Relaxed crystal structures

K2S2O7 (C2/m), relaxed in r2SCAN:
{"group": "C2/m", "cell": {"a": 7.341, "b": 10.172, "c": 4.984, "beta": 98.7}, "sites": [["K", "4g", 0, 0.305, 0], ["S", "4i", 0.2064, 0, 0.4265], ["O", "2c", 0, 0, 0.5], ["O", "4i", 0.3239, 0, 0.6875], ["O", "8j", 0.2168, 0.1198, 0.2722]]}

K2S2O7 (C2), relaxed in r2SCAN:
{"group": "C2", "cell": {"a": 7.47, "b": 9.953, "c": 5.009, "beta": 100.64}, "sites": [["K", "2a", 0, 0.295, 0], ["K", "2a", 0, 0.6962, 0], ["S", "4c", 0.1915, 0.0189, 0.4502], ["O", "2b", 0, 0.092, 0.5], ["O", "4c", 0.2948, 0.9945, 0.7207], ["O", "4c", 0.2618, 0.128, 0.3079], ["O", "4c", 0.1425, 0.8992, 0.2925]]}

Cs2S2O7 (C2), relaxed in r2SCAN:
{"group": "C2", "cell": {"a": 12.361, "b": 5.985, "c": 8.415, "beta": 126.21}, "sites": [["Cs", "4c", 0.7388, 0.98, 0.2436], ["S", "4c", 0.023, -0.0101, 0.1916], ["O", "2a", 0, 0.1225, 0], ["O", "4c", 0.1651, 0.9368, 0.3158], ["O", "4c", -0.0144, 0.1638, 0.2699], ["O", "4c", -0.065, 0.7975, 0.1128]]}

Cs2S2O7 (Cm), relaxed in r2SCAN:
{"group": "Cm", "cell": {"a": 11.36, "b": 6.172, "c": 7.999, "beta": 119.45}, "sites": [["Cs", "2a", 0.752, 0, 0.254], ["Cs", "2a", 0.2962, 0, 0.7777], ["S", "2a", 0.0497, 0, 0.174], ["S", "2a", 0.9732, 0, 0.7664], ["O", "2a", 0.0885, 0, 0.0002], ["O", "2a", 0.1852, 0, 0.338], ["O", "4b", 0.9743, 0.198, 0.1506], ["O", "2a", 0.8413, 0, 0.7533], ["O", "4b", 1.0055, 0.1974, 0.6996]]}

Cs2S2O7 (C2), relaxed in r2SCAN:
{"group": "C2", "cell": {"a": 7.851, "b": 7.972, "c": 8.539, "beta": 125.19}, "sites": [["Cs", "4c", 0.5911, 0.994, 0.2783], ["S", "4c", 0.0216, -0.03, 0.1828], ["O", "2a", 0, 0.066, 0], ["O", "4c", 0.2143, 0.8749, 0.279], ["O", "4c", 1.0294, 0.1129, 0.2915], ["O", "4c", 0.8368, 0.8665, 0.102]]}

Cs2S2O7 (C2), relaxed in r2SCAN:
{"group": "C2", "cell": {"a": 8.031, "b": 8.031, "c": 8.98, "beta": 126.55}, "sites": [["Cs", "4c", 0.5684, 0.994, 0.2672], ["S", "4c", 0.0437, 0.9829, 0.1827], ["O", "2a", 0, 0.0814, 0], ["O", "4c", 0.1821, 0.8461, 0.2214], ["O", "4c", 0.1402, 0.1154, 0.3192], ["O", "4c", 0.8419, 0.9319, 0.1294]]}

Cs2U2O7 (C2/m), relaxed in PBEsol:
{"group": "C2/m", "cell": {"a": 14.489, "b": 4.298, "c": 7.507, "beta": 113.32}, "sites": [["Cs", "4i", 0.3963, 0, 0.5789], ["U", "4i", 0.1471, 0, 0.9922], ["O", "4i", 0.199, 0, 0.262], ["O", "4i", 0.0887, 0, 0.7225], ["O", "4i", 0.3083, 0, 0.004], ["O", "2a", 0, 0, 0]]}

K2S2O7 (C2), relaxed in r2SCAN:
{"group": "C2", "cell": {"a": 7.384, "b": 7.356, "c": 8.445, "beta": 127.64}, "sites": [["K", "4c", 0.5656, 0.994, 0.2647], ["S", "4c", 0.0461, 0.9887, 0.1934], ["O", "2a", 0, 0.0975, 0], ["O", "4c", 0.1931, 0.8364, 0.2331], ["O", "4c", 0.1589, 0.1298, 0.3444], ["O", "4c", 0.8215, 0.9379, 0.1307]]}

Cs2S2O7 (P1), relaxed in PBEsol:
{"group": "P1", "cell": {"a": 5.665, "b": 5.647, "c": 8.844, "alpha": 119.06, "beta": 110.66, "gamma": 90.19}, "sites": [["Cs", "1a", 0.581, 0.555, 0.27], ["Cs", "1a", 0.3801, 0.538, 0.7573], ["S", "1a", 0.0438, 0.0431, 0.1608], ["S", "1a", -0.0877, 1.0054, 0.7944], ["O", "1a", 0.8701, 0.1079, -0.0079], ["O", "1a", 0.2669, -0.0516, 0.1233], ["O", "1a", 0.1061, 0.3179, 0.3298], ["O", "1a", 0.8614, 0.8376, 0.1413], ["O", "1a", 0.864, 0.7025, 0.6962], ["O", "1a", 0.7122, 0.1091, 0.702], ["O", "1a", 0.1767, 0.1364, 0.8535]]}
